Relaxed point defects in Cd7ZnTe8 (F-43m)

Each is one defect in a periodic cell, named by the atoms that it adds and removes. Nearby atoms may have rearranged, and its site needn't be the most stable one. Unless it was free, the lattice is the bulk crystal's, which may come from another functional.

In in place of one Cd atom (Cd27InTe32Zn4, charge +1), loosely relaxed in r2SCAN+rVV10:
64
Lattice="0 12.9239 0 -12.9239 0 0 0 0 12.9239" pbc="T T T"
Cd -9.669 3.253 0.04
Cd -6.46 6.465 0
Zn -0.009 6.451 0.002
Cd -3.248 9.683 0.048
Zn -6.473 12.917 0.007
Te -8.011 1.546 1.547
Te -11.378 4.917 1.542
Te -1.552 7.997 1.545
Te -1.609 1.606 1.605
Te -4.839 4.839 1.614
Te -8.087 8.085 1.613
Te -11.322 11.313 1.606
Te -4.925 11.376 1.55
Cd -9.679 0.053 3.245
Cd -12.866 3.249 3.245
Cd -6.475 3.237 3.229
Cd -9.685 6.446 3.228
Cd -3.238 6.484 3.236
Cd -6.441 9.686 3.235
Cd -0.051 9.671 3.242
Cd -3.242 12.877 3.244
Te -4.843 1.614 4.841
Te -1.616 4.839 4.837
Te -11.309 8.08 4.84
Te -8.084 11.308 4.839
Te -11.391 1.532 4.926
Te -8.013 4.911 4.911
Te -4.93 7.995 4.924
Te -1.553 11.368 4.919
Cd -9.69 3.233 6.431
Cd -3.242 9.684 6.437
Cd -6.461 0 6.459
Cd -3.234 3.24 6.472
Zn -6.473 6.452 6.466
Cd 0 6.463 6.458
Cd -9.686 9.69 6.472
Zn -0.008 12.912 6.461
Te -1.547 1.543 8
Te -4.917 4.913 8.009
Te -8.011 8.009 8.009
Te -11.382 11.373 8.003
Te -8.085 1.617 8.08
Te -11.306 4.842 8.08
Te -1.616 8.083 8.081
Te -4.84 11.308 8.083
Cd -3.247 0.06 9.674
Cd -6.439 3.234 9.684
Cd -0.047 3.251 9.664
Cd -3.234 6.45 9.682
Cd -9.689 6.488 9.685
Cd -12.871 9.674 9.676
Cd -6.476 9.692 9.684
Cd -9.674 12.872 9.665
Te -11.314 1.609 11.309
Te -8.081 4.843 11.303
Te -4.843 8.081 11.309
Te -1.607 11.318 11.319
Te -4.935 1.534 11.386
Te -1.549 4.915 11.372
Te -11.391 7.991 11.384
Te -8.009 11.376 11.376
In -12.918 0.006 12.918
Cd -3.251 3.248 12.859
Cd -9.68 9.674 12.861

In in place of one Cd atom (Cd27InTe32Zn4, charge -1), relaxed in r2SCAN+rVV10:
64
Lattice="0 12.9239 0 -12.9239 0 0 0 0 12.9239" pbc="T T T"
Zn -6.47 0.031 0.034
Cd -9.699 3.364 0.024
Cd -6.473 6.487 0.017
Cd -9.718 9.736 0.008
Cd -3.257 9.696 0.045
Te -11.421 5.107 1.537
Te -8.022 1.553 1.567
Te -1.729 1.656 1.631
Te -1.605 8.024 1.589
Te -8.081 8.118 1.627
Te -11.349 11.336 1.641
Te -4.92 11.397 1.562
Te -4.866 4.888 1.651
In -11.766 2.168 2.15
Cd -6.483 3.234 3.24
Cd -6.387 9.672 3.236
Cd -3.256 0.001 3.278
Cd -9.71 6.516 3.262
Cd -0.03 9.688 3.251
Cd -9.715 0.029 3.351
Cd -3.111 6.344 3.351
Te -1.367 4.588 4.581
Te -4.862 1.643 4.899
Te -8.042 4.921 4.925
Te -4.882 7.96 4.908
Te -11.358 8.077 4.913
Te -8.052 11.266 4.857
Te -1.556 11.388 4.946
Te -11.406 1.527 5.109
Cd -0.136 6.316 6.336
Cd -3.101 3.343 6.35
Zn -6.459 6.452 6.449
Cd -3.241 9.686 6.436
Cd -6.482 0.008 6.479
Cd -9.712 3.261 6.506
Cd -9.705 9.693 6.495
Zn -0.025 12.91 6.566
Te -1.6 1.575 8.036
Te -4.875 4.908 7.958
Te -7.999 8.013 8.008
Te -1.624 8.03 8.024
Te -8.089 1.621 8.112
Te -11.352 4.892 8.1
Te -4.856 11.302 8.082
Te -11.367 11.365 8.058
Cd -6.398 3.245 9.646
Cd -0.004 9.654 9.634
Cd -9.726 0.021 9.737
Cd -3.263 0.035 9.702
Cd -0.035 3.246 9.706
Cd -9.71 6.51 9.688
Cd -3.245 6.453 9.681
Cd -6.502 9.717 9.709
Te -8.041 4.869 11.261
Te -4.859 8.087 11.306
Te -1.662 11.247 11.257
Te -11.354 1.631 11.354
Te -4.94 1.562 11.385
Te -1.562 4.952 11.391
Te -11.38 8.064 11.36
Te -8.021 11.403 11.403
Cd -3.279 3.283 12.9
Zn -0.03 6.574 12.911
Cd -0.154 12.908 12.921

In in place of one Cd atom (Cd27InTe32Zn4, atomic moments summing to 0.6 μB), relaxed in r2SCAN+rVV10:
64
Lattice="0 12.9239 0 -12.9239 0 0 0 0 12.9239" pbc="T T T"
Cd -3.23 9.701 0.01
Te -8.003 1.546 1.544
Te -11.336 4.985 1.475
Te -1.547 8.016 1.54
Te -4.921 11.372 1.543
Te -1.667 1.587 1.555
Te -4.844 4.847 1.614
Te -8.072 8.086 1.613
Te -11.304 11.308 1.615
Cd -9.663 0.002 3.222
In -12.882 3.218 3.239
Cd -6.471 3.234 3.226
Cd -9.669 6.462 3.234
Cd -3.255 6.518 3.213
Cd -6.433 9.695 3.231
Cd -0.01 9.697 3.224
Cd -3.238 12.894 3.234
Te -4.844 1.614 4.846
Te -11.307 8.077 4.845
Te -8.067 11.3 4.847
Te -8.002 4.915 4.914
Te -1.664 4.903 4.874
Te -4.93 8.011 4.925
Te -1.543 11.375 4.916
Te -11.308 1.459 4.999
Cd -3.232 9.693 6.433
Cd -9.664 3.239 6.456
Cd -3.24 3.227 6.491
Cd -12.913 6.482 6.479
Zn -6.463 6.464 6.469
Cd -9.683 9.693 6.473
Cd -6.46 12.922 6.462
Zn -0.005 12.882 6.503
Te -1.544 1.544 8.01
Te -4.921 4.919 8.013
Te -8.007 8.01 8.01
Te -11.359 11.355 8.029
Te -8.069 1.613 8.083
Te -11.303 4.846 8.076
Te -1.62 8.087 8.078
Te -4.841 11.307 8.076
Cd -3.232 0.025 9.692
Cd -6.435 3.23 9.688
Cd -0.01 3.235 9.686
Cd -9.687 6.489 9.689
Cd -3.23 6.453 9.682
Cd -12.909 9.698 9.686
Cd -6.473 9.697 9.688
Cd -9.682 12.91 9.691
Te -11.307 1.615 11.307
Te -8.071 4.848 11.299
Te -4.846 8.077 11.308
Te -1.62 11.305 11.299
Te -4.932 1.534 11.373
Te -1.547 4.919 11.366
Te -11.375 8.023 11.36
Te -8.008 11.373 11.375
Cd -9.67 3.227 12.921
Cd -3.257 3.249 12.862
Cd -6.463 6.466 12.92
Zn -0.016 6.503 12.88
Cd -9.689 9.693 12.896
Cd -12.913 12.907 12.903
Zn -6.464 12.914 12.922
